Relaxed structures from a DFT study of a 5-layer stack of MoS2 in AbA BcB CaC BcB CbC stacking; sites lettered from the bottom, anions in capitals

They can include metastable forms, forms that only their symmetry keeps from distorting, and reference structures, such as a clean host or a free molecule. Many lattices were held, and may come from another functional.

A free-standing sheet (5 Mo and 10 S atoms), relaxed in r2SCAN+rVV10:
15
Lattice="2.7463 -1.5856 0 2.7463 1.5856 0 0 0 43" pbc="T T F"
S 0 0 7.513
Mo 1.831 0 9.071
S 0 0 10.63
S 1.831 0 13.73
Mo 3.662 0 15.288
S 1.831 0 16.847
S 3.662 0 19.938
Mo 0 0 21.496
S 3.662 0 23.054
S 1.831 0 26.146
Mo 3.662 0 27.704
S 1.831 0 29.263
S 3.662 0 32.382
Mo 1.831 0 33.941
S 3.662 0 35.499

A free-standing sheet (5 Mo and 10 S atoms), relaxed in rev-vdW-DF2:
15
Lattice="2.7394 -1.5816 0 2.7394 1.5816 0 0 0 43" pbc="T T F"
S 0 0 7.602
Mo 1.826 0 9.173
S 0 0 10.745
S 1.826 0 13.763
Mo 3.653 0 15.334
S 1.826 0 16.907
S 3.653 0 19.923
Mo 0 0 21.495
S 3.653 0 23.066
S 1.826 0 26.083
Mo 3.653 0 27.656
S 1.826 0 29.228
S 3.653 0 32.27
Mo 1.826 0 33.843
S 3.653 0 35.414

A free-standing sheet (5 Mo and 10 S atoms), relaxed in optB86b-vdW:
15
Lattice="2.7376 -1.5805 0 2.7376 1.5805 0 0 0 43" pbc="T T F"
S 0 0 7.564
Mo 1.825 0 9.135
S 0 0 10.708
S 1.825 0 13.743
Mo 3.65 0 15.315
S 1.825 0 16.888
S 3.65 0 19.922
Mo 0 0 21.494
S 3.65 0 23.067
S 1.825 0 26.102
Mo 3.65 0 27.674
S 1.825 0 29.247
S 3.65 0 32.307
Mo 1.825 0 33.881
S 3.65 0 35.452

A free-standing sheet (5 Mo and 10 S atoms), relaxed in LDA:
15
Lattice="2.7023 -1.5602 0 2.7023 1.5602 0 0 0 43" pbc="T T F"
S 0 0 7.914
Mo 1.802 0 9.47
S 0 0 11.029
S 1.802 0 13.922
Mo 3.603 0 15.479
S 1.802 0 17.038
S 3.603 0 19.934
Mo 0 0 21.492
S 3.603 0 23.051
S 1.802 0 25.949
Mo 3.603 0 27.507
S 1.802 0 29.066
S 3.603 0 31.992
Mo 1.802 0 33.551
S 3.603 0 35.107
